Relaxed point defects in ZnAlGeAs3 (Cm)

Each is one defect in a periodic cell, named by the atoms that it adds and removes. Nearby atoms may have rearranged, and its site needn't be the most stable one. Unless it was free, the lattice is the bulk crystal's, which may come from another functional.

One interstitial As atom (Al8As25Ge8Zn8, charge +2, atomic moments summing to 0.6 μB), relaxed in r2SCAN+rVV10:
49
Lattice="-2.4175 -7.982 5.1054 -2.4175 7.982 5.1054 -10.8144 0 -5.1012" pbc="T T T"
Al -7.324 0.019 -3.348
As -7.89 -2.011 -2.086
As -7.889 2.032 -2.131
Ge -10.275 -2.005 -1.768
Ge -10.281 2.028 -1.807
Ge -3.545 -0.006 -1.637
As -10.886 -4.037 -0.507
As -10.887 0.033 -0.511
As -4.267 -1.997 -0.393
As -10.872 3.988 -0.439
Zn -6.609 1.997 -0.082
Zn -6.694 -1.992 0.039
Zn -0.042 -0.008 0.051
As -7.203 -4.038 1.222
As -7.207 0.05 1.227
As -7.278 3.839 1.425
Al -9.607 -4.116 1.556
Al -9.615 0.095 1.555
Al -2.98 -2 1.693
Al -2.969 2.03 1.704
Al -9.745 3.939 1.765
As -10.407 -2.011 2.498
As -3.562 -4.012 2.932
As -3.554 0.018 2.926
As -10.32 1.924 2.977
As -3.616 4 2.99
Ge -5.931 -4.041 3.265
Ge -12.731 -2.006 3.297
Ge -5.922 0.051 3.26
Ge -12.711 1.947 3.295
Ge -5.972 4.001 3.451
Zn -8.718 -1.958 4.171
As -6.44 -1.988 4.565
As -6.619 -5.938 4.683
As -13.289 -0.013 4.66
As -6.624 1.954 4.666
Zn -9.025 1.993 5.02
Zn -2.461 -3.98 5.107
Zn -2.463 -0.021 5.108
Zn -2.464 3.992 5.154
As -10.5 -1.982 5.763
As -3.025 -5.963 6.309
As -3.093 -2.002 6.31
As -3.034 1.964 6.3
As -3.03 5.982 6.345
As -9.689 0.172 6.55
Al -5.454 -1.993 6.84
Al -5.396 1.969 6.796
As -6.024 0.001 8.093

One interstitial As atom (Al8As25Ge8Zn8, charge -2, atomic moments summing to 0.5 μB), loosely relaxed in r2SCAN+rVV10:
49
Lattice="-2.4175 -7.982 5.1054 -2.4175 7.982 5.1054 -10.8144 0 -5.1012" pbc="T T T"
Al -7.515 0.07 -3.314
Ge -9.828 0.977 -2.28
As -7.778 -2.001 -2.052
Ge -10.202 -2.157 -1.706
As -9.014 2.721 -0.875
As -10.981 -0.236 -0.463
As -10.807 -4.102 -0.397
As -4.108 -1.877 -0.426
As -10.929 4.243 -0.387
Zn -6.499 -1.838 0.013
Zn -13.22 -4.045 0.067
Zn -6.4 2.077 0.193
As -7.045 -3.869 1.134
As -7.235 0.08 1.24
As -13.787 2 1.228
As -13.818 -6.028 1.254
As -7.186 4.071 1.306
As -13.79 6.014 1.276
Al -9.426 -3.86 1.636
Al -9.662 0.047 1.59
Al -2.93 -1.946 1.73
Al -2.905 1.997 1.736
Al -9.615 4.055 1.66
As -9.306 -5.858 2.875
As -10.195 -1.942 2.945
As -10.2 2.027 2.928
As -3.535 -3.966 2.972
As -3.648 0.029 2.979
As -3.628 3.99 2.961
Ge -5.947 -3.971 3.278
Ge -12.617 -1.919 3.339
Ge -6.041 0.034 3.321
Ge -12.583 1.98 3.323
Ge -6.01 4.065 3.379
As -6.628 -1.994 4.621
As -13.308 0.045 4.608
As -6.457 -5.966 4.675
As -6.645 2.032 4.676
Zn -9.038 -1.943 5.124
Zn -9.087 1.983 5.13
Zn -2.496 4.022 5.117
Zn -2.538 -0.067 5.152
As -9.797 0.004 6.316
As -3.041 -2.054 6.374
Al -5.42 -2.03 6.76
Al -5.361 2.029 6.77
As -6.037 -0.002 7.946
Ge -8.43 0.046 8.312
Zn -4.957 0.021 10.112

One interstitial Al atom (Al9As24Ge8Zn8, charge +3), relaxed in r2SCAN+rVV10:
49
Lattice="-2.4175 -7.982 5.1054 -2.4175 7.982 5.1054 -10.8144 0 -5.1012" pbc="T T T"
Zn -10.814 0.003 -5.092
As -7.82 -1.945 -2.163
Ge -10.209 -1.993 -1.808
Ge -10.183 1.997 -1.813
As -10.821 -3.974 -0.461
As -10.825 0.006 -0.508
As -10.828 3.988 -0.506
As -4.177 -1.932 -0.432
Zn -6.582 -2.094 -0.106
Zn -6.55 2 -0.075
Zn -13.233 -3.988 0.018
Zn -13.213 -0.003 0.026
Zn -13.217 4 0.027
As -13.787 -5.986 1.216
As -7.19 -3.973 1.231
As -13.782 -1.989 1.214
As -13.788 5.987 1.213
As -7.193 -0.047 1.272
As -7.2 4.044 1.274
Al -9.688 -0.1 1.633
Al -9.692 4.089 1.633
Al -9.584 -4.018 1.662
Al -2.922 -2.005 1.685
Al -2.933 1.994 1.67
Al -7.823 1.996 2.464
As -10.231 -2.049 2.95
As -3.508 -0.006 2.946
As -10.271 1.995 2.889
As -3.511 3.992 2.946
As -10.209 -5.989 2.952
As -3.573 -3.977 2.958
Ge -5.956 -4.014 3.295
Ge -12.621 -2 3.298
Ge -12.758 1.994 3.338
Ge -5.859 -0.116 3.359
Ge -5.862 4.107 3.36
As -6.574 -5.985 4.641
As -13.236 -0.018 4.644
As -6.547 1.995 4.621
As -6.584 -2.06 4.67
Zn -8.985 -1.893 5.002
Zn -9.082 1.998 5.13
As -9.604 -0.017 6.337
As -3.006 1.997 6.296
Al -5.336 -1.993 6.79
Al -11.999 0.026 6.766
Al -5.363 1.993 6.886
As -5.993 -0.021 8.059
Ge -8.375 0.02 8.404

One interstitial Al atom (Al9As24Ge8Zn8, charge +2, atomic moments summing to 0.5 μB), relaxed in r2SCAN+rVV10:
49
Lattice="-2.4175 -7.982 5.1054 -2.4175 7.982 5.1054 -10.8144 0 -5.1012" pbc="T T T"
Ge -10.201 -2.008 -1.799
Ge -10.186 1.993 -1.805
As -10.847 -3.972 -0.455
As -10.819 -0.001 -0.495
As -10.82 3.986 -0.493
As -4.161 -1.938 -0.434
Zn -6.559 -2.102 -0.1
Zn -6.555 1.999 -0.094
Zn -13.215 0.003 0.033
Zn -0.041 -0.01 0.007
Zn -13.215 3.988 0.036
As -13.789 -5.986 1.218
As -7.203 -3.972 1.24
As -13.791 -1.989 1.22
As -7.17 -0.067 1.236
As -7.157 4.072 1.219
As -13.799 5.974 1.226
Al -9.655 -0.067 1.644
Al -9.64 4.065 1.635
Al -9.6 -3.997 1.656
Al -2.93 -2.005 1.698
Al -2.932 1.997 1.673
Al -7.783 2.006 2.426
As -10.213 -5.986 2.932
As -10.231 -2.024 2.946
As -3.502 0.002 2.949
As -10.239 2.009 2.911
As -10.221 6.017 2.943
As -3.591 -3.984 2.954
As -3.502 3.995 2.951
Ge -5.973 -4.017 3.302
Ge -12.628 -1.993 3.308
Ge -12.73 1.979 3.349
Ge -5.863 -0.11 3.354
Ge -5.864 4.096 3.352
As -6.576 -5.991 4.644
As -6.568 1.985 4.633
As -6.579 -2.054 4.672
As -13.285 -0.032 4.658
Zn -8.967 -1.874 5.001
Zn -2.434 -3.986 5.114
Zn -9.071 2.001 5.143
As -9.63 -0.009 6.337
As -3.013 1.992 6.315
Al -5.344 -1.987 6.798
Al -12.024 0.01 6.76
Al -5.359 2 6.855
As -6.015 -0.007 8.048
Ge -8.397 0.016 8.398

One interstitial Ge atom (Al8As24Ge9Zn8, charge +4), relaxed in r2SCAN+rVV10:
49
Lattice="-2.4175 -7.982 5.1054 -2.4175 7.982 5.1054 -10.8144 0 -5.1012" pbc="T T T"
As -11.381 1.882 -3.82
Ge -10.128 -2.021 -1.792
Ge -10.004 1.845 -1.751
As -10.725 3.978 -0.565
As -10.73 -4 -0.459
As -10.742 -0.076 -0.424
Zn -13.124 0.164 -0.175
Zn -13.115 -3.986 -0.123
Zn -6.603 -2.003 0.024
Zn -6.582 1.984 0.017
As -7.142 -4.002 1.209
As -7.128 0.001 1.208
As -7.236 3.984 1.155
As -13.797 -1.885 1.262
As -13.781 1.953 1.258
As -13.792 6.037 1.257
Al -2.963 -2.023 1.649
Al -3.088 1.887 1.644
Al -9.513 -3.997 1.675
Al -9.492 -0.002 1.684
Al -9.584 3.989 1.795
As -10.08 -6.004 2.935
As -3.583 -3.988 2.94
As -10.078 -1.994 2.935
As -3.62 -0.068 2.942
As -10.173 1.964 2.947
As -3.662 4.004 2.918
As -10.17 6.001 2.967
Ge -5.968 -3.993 3.287
Ge -12.419 -1.866 3.34
Ge -6.001 -0.014 3.306
Ge -12.542 1.998 3.319
Ge -6.204 3.991 3.307
As -6.615 -5.967 4.596
As -6.624 -2.016 4.592
As -6.601 1.98 4.631
As -6.61 6.001 4.627
As -13.169 0.051 4.677
Zn -15.558 -0.151 4.922
Zn -9.011 -1.991 5.128
Zn -9.006 2.003 5.102
Zn -2.511 4 5.162
As -9.563 0.003 6.305
Al -5.502 -1.885 6.733
Al -11.923 -0.02 6.792
Al -5.374 2.033 6.756
Ge -3.627 -3.988 7.465
As -6.042 0.066 8.03
Ge -8.425 0.019 8.4

One interstitial Ge atom (Al8As24Ge9Zn8, charge +2), loosely relaxed in r2SCAN+rVV10:
49
Lattice="-2.4175 -7.982 5.1054 -2.4175 7.982 5.1054 -10.8144 0 -5.1012" pbc="T T T"
As -7.84 -1.914 -2.126
Ge -10.289 2.007 -1.931
Ge -10.235 -1.985 -1.805
As -10.815 -3.985 -0.475
As -10.862 0.007 -0.491
As -10.864 4.015 -0.494
Zn -6.583 -2 -0.054
Zn -6.239 2.037 -0.045
Ge -8.68 2.031 0.385
As -7.189 -3.954 1.207
As -7.176 -0.006 1.233
As -13.792 6.018 1.198
As -7.186 4.068 1.26
Al -9.574 -3.954 1.646
Al -2.943 -1.962 1.635
Al -9.663 -0.076 1.72
Al -2.953 2.008 1.69
Al -9.672 4.111 1.729
As -10.214 -5.974 2.907
As -3.549 -3.945 2.897
As -3.588 0.014 2.922
As -3.572 4.009 2.919
As -10.256 -2.039 2.972
As -10.216 2.011 2.977
Ge -5.927 -3.921 3.242
Ge -12.651 -1.978 3.297
Ge -5.96 0.05 3.34
Ge -12.626 2.012 3.288
Ge -5.95 3.985 3.354
As -6.39 -5.96 4.556
As -6.608 -1.978 4.602
As -13.236 0.027 4.624
As -6.598 6.017 4.612
As -6.622 2.015 4.657
Zn -2.411 -3.95 5.054
Zn -9.007 -1.943 5.053
Zn -2.465 0.014 5.105
Zn -9.03 2.016 5.126
Zn -2.467 3.997 5.107
As -3.031 -5.97 6.199
As -2.989 -1.994 6.301
As -9.611 0.007 6.314
As -3.005 2.005 6.315
Al -5.371 -1.991 6.733
Al -11.995 -0.008 6.746
Al -5.379 2.013 6.78
As -5.975 -0.011 7.998
Ge -8.35 -0.026 8.349
Zn -4.832 -0.001 10.151

One interstitial Ge atom (Al8As24Ge9Zn8, charge +3, atomic moments summing to 0.6 μB), relaxed in r2SCAN+rVV10:
49
Lattice="-2.4175 -7.982 5.1054 -2.4175 7.982 5.1054 -10.8144 0 -5.1012" pbc="T T T"
As -11.356 1.874 -3.869
Ge -10.135 -2.022 -1.797
Ge -10.033 1.87 -1.751
As -10.746 -3.998 -0.46
As -10.735 3.983 -0.488
As -10.746 -0.067 -0.432
Zn -13.139 -3.99 -0.13
Zn -13.131 0.165 -0.147
Zn -6.598 -1.993 0.018
Zn -6.584 1.99 0.019
As -7.151 -3.992 1.206
As -13.771 -1.877 1.219
As -7.144 0.004 1.21
As -7.201 3.986 1.181
As -13.798 1.977 1.253
As -13.8 6.016 1.254
Al -2.967 -2.012 1.649
Al -3.061 1.903 1.633
Al -9.523 -3.999 1.673
Al -9.51 0.002 1.689
Al -9.545 3.989 1.77
As -10.099 -5.998 2.943
As -3.589 -3.992 2.92
As -10.097 -1.997 2.937
As -3.611 -0.049 2.94
As -10.177 1.976 2.948
As -3.671 3.996 2.921
As -10.173 5.992 2.962
Ge -5.975 -3.993 3.285
Ge -12.447 -1.884 3.344
Ge -5.999 -0.003 3.302
Ge -12.552 2.007 3.309
Ge -6.14 3.986 3.318
As -6.613 -5.978 4.593
As -6.62 -2.008 4.593
As -6.624 1.979 4.637
As -6.612 6.002 4.632
As -13.165 0.05 4.67
Zn -15.553 -0.156 4.95
Zn -9.01 -1.994 5.126
Zn -9.03 1.995 5.114
Zn -2.471 4 5.146
As -9.574 -0.006 6.313
Al -5.473 -1.907 6.728
Al -11.936 -0.018 6.8
Al -5.385 2.014 6.751
Ge -3.599 -3.989 7.467
As -6.025 0.044 8.035
Ge -8.415 0.002 8.4

One interstitial Ge atom (Al8As24Ge9Zn8, charge +1, atomic moments summing to 0.5 μB), loosely relaxed in r2SCAN+rVV10:
49
Lattice="-2.4175 -7.982 5.1054 -2.4175 7.982 5.1054 -10.8144 0 -5.1012" pbc="T T T"
As -7.82 -1.916 -2.143
Ge -10.215 1.999 -1.874
Ge -10.226 -1.991 -1.815
As -10.856 -3.951 -0.463
As -10.848 -0.001 -0.489
As -10.842 4.02 -0.492
Zn -6.251 2.026 -0.17
Zn -6.576 -1.991 -0.064
Ge -8.556 2.081 0.522
As -7.192 -3.943 1.202
As -7.173 -0.01 1.243
As -7.163 4.097 1.243
Al -9.587 -3.953 1.614
Al -2.964 -1.957 1.666
Al -9.665 -0.019 1.713
Al -2.925 2.014 1.691
Al -9.675 4.078 1.742
As -10.179 -5.984 2.822
As -3.563 -3.964 2.898
As -10.255 -2.021 2.932
As -3.58 0.036 2.94
As -3.567 4.004 2.93
As -10.29 2.02 2.983
Ge -5.938 -3.927 3.243
Ge -12.655 -1.979 3.278
Ge -5.955 0.047 3.337
Ge -12.681 2.002 3.355
Ge -5.95 3.993 3.351
As -6.387 -5.962 4.564
As -6.598 -1.978 4.611
As -13.284 -0.025 4.634
As -6.646 2.012 4.644
As -6.593 6.023 4.633
Zn -9.006 -1.924 4.999
Zn -2.431 -3.974 5.058
Zn -2.449 0.009 5.113
Zn -9.061 2.029 5.095
Zn -2.449 3.989 5.107
Zn -2.442 7.955 5.078
As -2.992 -5.983 6.251
As -3.012 -2.007 6.287
As -9.602 0.011 6.295
As -3.004 2 6.332
As -3.011 5.993 6.308
Al -11.997 -0.017 6.7
Al -5.382 -1.989 6.755
Al -5.381 2.008 6.755
As -5.977 0.002 8.013
Ge -8.355 -0.028 8.346

As in place of one Zn atom (Al8As25Ge8Zn7, charge +3), relaxed in r2SCAN+rVV10:
48
Lattice="-2.4175 -7.982 5.1054 -2.4175 7.982 5.1054 -10.8144 0 -5.1012" pbc="T T T"
Ge -10.104 -1.96 -1.779
Ge -10.111 1.951 -1.78
As -10.787 -3.951 -0.483
As -10.815 -0.005 -0.472
As -10.785 3.943 -0.479
Zn -13.178 -3.932 -0.103
Zn -13.176 3.934 -0.1
Zn -6.615 -1.993 0.013
Zn -6.624 1.995 0.008
As -13.802 -5.901 1.213
As -7.193 -3.971 1.231
As -7.192 0.001 1.209
As -7.191 3.973 1.233
As -13.797 5.903 1.214
Al -3.033 -1.959 1.643
Al -3.036 1.956 1.642
Al -9.573 -3.959 1.68
Al -9.573 -0.005 1.674
Al -9.57 3.947 1.683
Al -9.532 7.975 1.748
As -10.166 -5.972 2.93
As -3.594 -3.965 2.92
As -3.588 3.962 2.922
As -10.159 5.959 2.936
As -10.209 -1.978 2.97
As -3.595 -0.002 2.954
As -10.209 1.963 2.974
Ge -5.995 -3.965 3.302
Ge -12.6 -2.08 3.27
Ge -6.002 -0.003 3.29
Ge -12.6 2.066 3.272
Ge -5.988 3.962 3.302
As -6.632 -5.961 4.618
As -6.634 -1.975 4.637
As -13.171 -0.008 4.63
As -6.628 1.972 4.637
As -6.624 5.962 4.616
Zn -9.04 -2.02 5.126
As -15.642 -0.002 5.107
Zn -2.413 0.002 5.085
Zn -9.032 2.028 5.125
As -2.996 -2.007 6.314
As -9.562 0.005 6.304
As -2.996 2.005 6.315
Al -5.372 -2.066 6.747
Al -5.372 2.064 6.749
As -6.025 -0.001 8.011
Ge -8.475 0.002 8.455

Zn in place of one As atom (Al8As23Ge8Zn9, charge -1), loosely relaxed in r2SCAN+rVV10:
48
Lattice="-2.4175 -7.982 5.1054 -2.4175 7.982 5.1054 -10.8144 0 -5.1012" pbc="T T T"
Ge -10.296 -1.945 -1.839
Ge -10.292 1.942 -1.841
As -10.803 -3.986 -0.532
Zn -10.665 0.001 -0.47
As -10.787 3.985 -0.533
Zn -6.688 -1.959 -0.07
Zn -6.679 1.982 -0.077
Zn -0.032 0 -0.013
As -7.209 -3.959 1.202
As -13.761 -2.056 1.233
As -7.283 0.016 1.197
As -13.745 2.053 1.223
As -7.21 3.967 1.211
Al -9.614 -3.991 1.634
Al -2.959 -1.994 1.58
Al -2.953 1.991 1.588
Al -9.612 3.988 1.639
Al -9.72 -0.001 1.738
As -10.273 -5.982 2.879
As -3.604 -3.973 2.86
As -3.542 -0.005 2.902
As -3.603 3.97 2.869
As -10.279 5.977 2.88
As -10.176 -2.036 2.997
As -10.175 2.03 3
Ge -5.987 0.005 3.245
Ge -6 -3.988 3.272
Ge -12.567 -2 3.34
Ge -12.567 1.999 3.341
Ge -5.999 3.988 3.281
As -6.655 -5.997 4.592
As -6.594 -1.986 4.61
As -13.243 0 4.608
As -6.592 1.988 4.621
As -6.661 6.005 4.589
Zn -2.39 -3.99 4.978
Zn -2.373 3.994 4.984
Zn -9.015 -2.016 5.138
Zn -9.013 2.018 5.137
Zn -2.624 -0.009 5.2
As -3.002 -5.93 6.22
As -3.007 5.93 6.224
As -9.624 0.001 6.3
Al -5.365 -1.999 6.74
Al -5.348 1.995 6.74
Al -12.03 -0.004 6.76
As -5.996 -0.002 8.004
Ge -8.407 0.002 8.363

Zn in place of one As atom (Al8As23Ge8Zn9, charge -3), relaxed in r2SCAN+rVV10:
48
Lattice="-2.4175 -7.982 5.1054 -2.4175 7.982 5.1054 -10.8144 0 -5.1012" pbc="T T T"
Ge -10.18 1.919 -1.856
Ge -10.175 -1.916 -1.845
Zn -10.834 0.003 -0.643
As -10.791 -3.894 -0.493
As -10.769 3.896 -0.494
As -4.209 -1.959 -0.411
As -4.216 1.953 -0.405
Zn -13.179 3.913 -0.066
Zn -6.698 -1.905 -0.031
Zn -0.011 0.002 0.005
Zn -6.705 1.921 -0.035
Zn -12.995 0.011 0.316
As -13.748 -5.894 1.118
As -13.745 5.901 1.127
As -7.162 -3.956 1.232
As -7.552 0.011 1.162
As -7.156 3.964 1.24
As -13.827 -2.018 1.307
As -13.834 2.026 1.311
Al -9.568 -3.935 1.637
Al -9.96 -0.003 1.582
Al -9.56 3.927 1.643
Al -2.863 -1.928 1.703
Al -2.864 1.918 1.706
As -10.184 -5.935 2.853
As -3.615 -3.961 2.896
As -3.594 3.953 2.91
As -10.182 5.93 2.856
As -10.229 -2 2.996
Ge -5.87 -0.016 3.043
As -10.235 1.994 2.995
As -3.256 -0.011 3.172
Ge -6.009 -3.976 3.36
Ge -12.618 -2.06 3.39
Ge -12.625 2.06 3.393
Ge -5.992 3.966 3.36
As -6.592 -1.933 4.611
As -13.225 -0.001 4.642
As -6.587 1.919 4.602
Zn -2.391 -3.904 5.019
Zn -9.009 -2.005 5.127
Zn -9.001 2.012 5.12
As -9.59 0.004 6.338
Al -5.407 -2.015 6.764
Al -11.989 -0.003 6.774
Al -5.415 2.005 6.761
As -6.012 -0.004 8.034
Ge -8.406 -0.003 8.43

Zn in place of one As atom (Al8As23Ge8Zn9, charge -2, atomic moments summing to 0.5 μB), relaxed in r2SCAN+rVV10:
48
Lattice="-2.4175 -7.982 5.1054 -2.4175 7.982 5.1054 -10.8144 0 -5.1012" pbc="T T T"
Ge -10.215 -1.905 -1.81
Ge -10.211 1.907 -1.815
As -10.787 -3.937 -0.504
Zn -10.793 0.002 -0.506
As -10.772 3.938 -0.505
Zn -13.195 -3.95 -0.067
Zn -13.178 3.955 -0.057
Zn -6.657 -1.947 -0.046
Zn -0.006 0.002 0.01
Zn -6.651 1.952 -0.042
Zn -13.148 0 0.181
As -13.773 -5.924 1.153
As -7.181 -3.957 1.221
As -7.345 0.004 1.21
As -7.174 3.959 1.23
As -13.776 5.927 1.157
As -13.804 -2.027 1.274
As -13.802 2.028 1.274
Al -9.585 -3.967 1.644
Al -9.578 3.96 1.647
Al -2.913 -1.966 1.65
Al -9.79 -0.003 1.675
Al -2.909 1.96 1.656
As -10.205 -5.958 2.886
As -3.599 -3.965 2.904
As -3.588 3.962 2.913
As -10.212 5.952 2.881
As -10.2 -2.018 3.001
As -3.472 -0.007 3.023
As -10.202 2.012 3.001
Ge -5.947 -0.002 3.218
Ge -5.994 -3.982 3.314
Ge -5.984 3.977 3.322
Ge -12.596 -2.033 3.364
Ge -12.599 2.032 3.367
As -6.62 -6.007 4.647
As -6.595 -1.972 4.632
As -13.222 0 4.631
As -6.593 1.969 4.634
As -6.622 6.009 4.643
Zn -9.018 -2.013 5.137
Zn -9.014 2.014 5.132
As -9.603 0.001 6.323
Al -5.38 -2.007 6.774
Al -12.004 -0.003 6.779
Al -5.378 2.002 6.776
As -5.998 -0.002 8.036
Ge -8.398 0 8.398

Zn in place of one Ge atom (Al8As24Ge7Zn9, charge -2), relaxed in r2SCAN+rVV10:
48
Lattice="-2.4175 -7.982 5.1054 -2.4175 7.982 5.1054 -10.8144 0 -5.1012" pbc="T T T"
Ge -10.174 -1.995 -1.815
Ge -10.174 1.989 -1.814
As -10.788 -4.009 -0.481
As -10.811 -0.002 -0.466
As -10.789 4.008 -0.484
Zn -13.213 -4.029 -0.005
Zn -6.569 -2.026 0.017
Zn -6.566 2.038 0.014
Zn -13.214 4.035 -0.01
As -7.181 -4.007 1.244
As -13.793 -2.019 1.194
As -7.167 0.005 1.213
As -13.789 2.023 1.193
As -7.186 4.013 1.243
Al -3.011 -2.04 1.645
Al -3.013 2.031 1.647
Al -9.566 -4.022 1.665
Al -9.555 -0.002 1.658
Al -9.57 4.013 1.664
As -10.191 -6.011 2.944
As -10.189 -2.011 2.91
As -3.589 -0.006 2.916
As -10.19 2.003 2.912
As -10.191 6.002 2.943
As -3.585 -4.022 2.954
As -3.589 4.015 2.95
Ge -12.586 -1.984 3.276
Ge -5.987 0.003 3.321
Ge -12.588 1.978 3.279
Ge -5.994 -4.026 3.357
Ge -5.999 4.018 3.356
As -6.598 -6.004 4.629
As -6.607 -1.993 4.637
As -13.231 -0.003 4.631
As -6.61 1.995 4.646
As -6.602 5.997 4.629
Zn -9.056 -1.953 5.104
Zn -2.431 0.002 5.086
Zn -9.058 1.959 5.108
As -3.012 -6.01 6.33
As -9.595 0 6.341
As -3.012 6.013 6.328
Al -11.936 -0.004 6.726
Al -5.371 -1.949 6.791
Al -5.367 1.944 6.793
As -6.02 -0.003 8.029
Zn -8.401 -0.002 8.406
Zn -4.844 0.003 10.135

Zn in place of one Ge atom (Al8As24Ge7Zn9, charge -1, atomic moments summing to 0.6 μB), relaxed in r2SCAN+rVV10:
48
Lattice="-2.4175 -7.982 5.1054 -2.4175 7.982 5.1054 -10.8144 0 -5.1012" pbc="T T T"
Ge -10.191 -1.993 -1.814
Ge -10.18 1.985 -1.813
As -10.8 -4.005 -0.483
As -10.818 -0.002 -0.469
As -10.794 3.993 -0.476
Zn -13.22 -4.016 -0.011
Zn -6.581 -2.045 0.02
Zn -6.575 2.035 0.007
Zn -13.215 4.032 -0.005
As -7.164 0.001 1.207
As -13.771 2.019 1.193
As -7.188 4.029 1.234
As -7.182 -4.043 1.252
Al -3.012 -2.021 1.642
Al -9.574 -4.03 1.659
Al -9.554 -0.012 1.651
Al -3.01 2.038 1.661
Al -9.572 3.991 1.673
As -10.195 -6.016 2.942
As -3.58 -4.009 2.942
As -10.2 -2.018 2.898
As -3.586 0 2.918
As -10.185 1.975 2.935
As -3.586 4.023 2.957
As -10.207 5.974 2.956
Ge -12.598 -1.997 3.286
Ge -5.981 0.003 3.311
Ge -12.59 1.984 3.287
Ge -5.991 4.037 3.34
Ge -5.984 -4.016 3.356
As -6.599 -5.982 4.638
As -6.611 -1.986 4.629
As -13.232 -0.004 4.625
As -6.578 2.003 4.634
As -6.617 6.006 4.616
Zn -9.055 -1.945 5.067
Zn -2.43 -0.004 5.089
Zn -8.996 1.955 5.101
As -3.015 -5.996 6.325
As -2.984 -2.016 6.302
As -9.599 -0.016 6.348
As -3.015 6.013 6.318
Al -5.378 -1.958 6.782
Al -11.963 -0.029 6.755
Al -5.347 1.963 6.789
As -6.001 0.007 8.014
Zn -8.388 0.032 8.447
Zn -4.85 0.012 10.154

Al in place of one As atom (Al9As23Ge8Zn8, charge -1, atomic moments summing to 0.4 μB), relaxed in r2SCAN+rVV10:
48
Lattice="-2.4175 -7.982 5.1054 -2.4175 7.982 5.1054 -10.8144 0 -5.1012" pbc="T T T"
Zn -10.816 0.001 -5.095
Ge -10.211 -1.968 -1.817
Ge -10.209 1.966 -1.819
As -10.788 -3.981 -0.499
Al -10.848 0 -0.465
As -10.779 3.98 -0.5
Zn -13.197 -3.979 -0.063
Zn -13.187 3.984 -0.057
Zn -6.637 -1.961 -0.035
Zn -6.634 1.98 -0.041
As -7.182 -3.96 1.221
As -7.252 0.012 1.218
As -7.18 3.967 1.231
As -13.797 -2.041 1.255
As -13.791 2.04 1.253
Al -9.581 -3.987 1.65
Al -2.934 -1.988 1.638
Al -2.931 1.981 1.642
Al -9.578 3.98 1.653
Al -9.655 -0.003 1.753
As -10.211 -5.976 2.903
As -3.593 -3.974 2.91
As -3.589 3.968 2.915
As -10.214 5.966 2.906
As -10.183 -2.033 2.998
As -3.536 -0.006 2.959
As -10.184 2.024 2.999
Ge -5.987 -3.979 3.304
Ge -12.58 -2.006 3.341
Ge -5.966 -0.001 3.263
Ge -12.581 2.003 3.341
Ge -5.983 3.975 3.313
As -6.618 -5.993 4.628
As -6.596 -1.981 4.636
As -13.221 -0.001 4.632
As -6.593 1.978 4.642
As -6.618 5.997 4.627
Zn -9.016 -2.012 5.143
Zn -9.013 2.015 5.14
Zn -2.509 -0.003 5.211
As -2.973 -5.943 6.269
As -9.601 0.002 6.324
As -2.976 5.945 6.271
Al -5.377 -2.005 6.776
Al -11.999 -0.006 6.778
Al -5.371 1.997 6.778
As -5.994 -0.004 8.04
Ge -8.394 0 8.397

Ge in place of one Zn atom (Al8As24Ge9Zn7, charge +2), relaxed in r2SCAN+rVV10:
48
Lattice="-2.4175 -7.982 5.1054 -2.4175 7.982 5.1054 -10.8144 0 -5.1012" pbc="T T T"
Ge -10.126 -1.968 -1.788
Ge -10.13 1.959 -1.788
As -10.791 -3.963 -0.485
As -10.815 -0.004 -0.47
As -10.789 3.957 -0.482
Zn -13.191 -3.953 -0.075
Zn -13.188 3.957 -0.071
Zn -6.615 -1.995 0.009
Zn -6.621 1.998 0.007
As -13.799 -5.938 1.21
As -7.191 -3.983 1.223
As -7.192 0.001 1.212
As -7.19 3.985 1.224
As -13.797 5.942 1.211
Al -3.01 -1.971 1.648
Al -3.011 1.965 1.648
Al -9.575 -3.969 1.673
Al -9.577 -0.005 1.674
Al -9.573 3.957 1.676
As -10.175 -5.979 2.933
As -3.59 -3.977 2.922
As -3.591 -0.004 2.949
As -3.586 3.97 2.925
As -10.17 5.966 2.936
As -10.209 -1.986 2.959
As -10.208 1.973 2.962
Ge -5.991 -3.973 3.298
Ge -12.604 -2.049 3.278
Ge -5.996 -0.003 3.292
Ge -12.603 2.038 3.279
Ge -5.987 3.969 3.298
As -6.624 -5.969 4.623
As -6.623 -1.983 4.634
As -13.2 -0.005 4.636
As -6.619 1.98 4.634
As -6.619 5.969 4.62
Zn -9.035 -2.005 5.115
Ge -15.646 0 5.108
Zn -2.417 0.002 5.095
Zn -9.029 2.012 5.116
As -2.992 -2.006 6.311
As -9.577 0.004 6.318
As -2.992 2.006 6.312
Al -5.372 -2.044 6.754
Al -11.965 -0.006 6.825
Al -5.372 2.036 6.755
As -6.009 -0.004 8.031
Ge -8.445 0.001 8.442
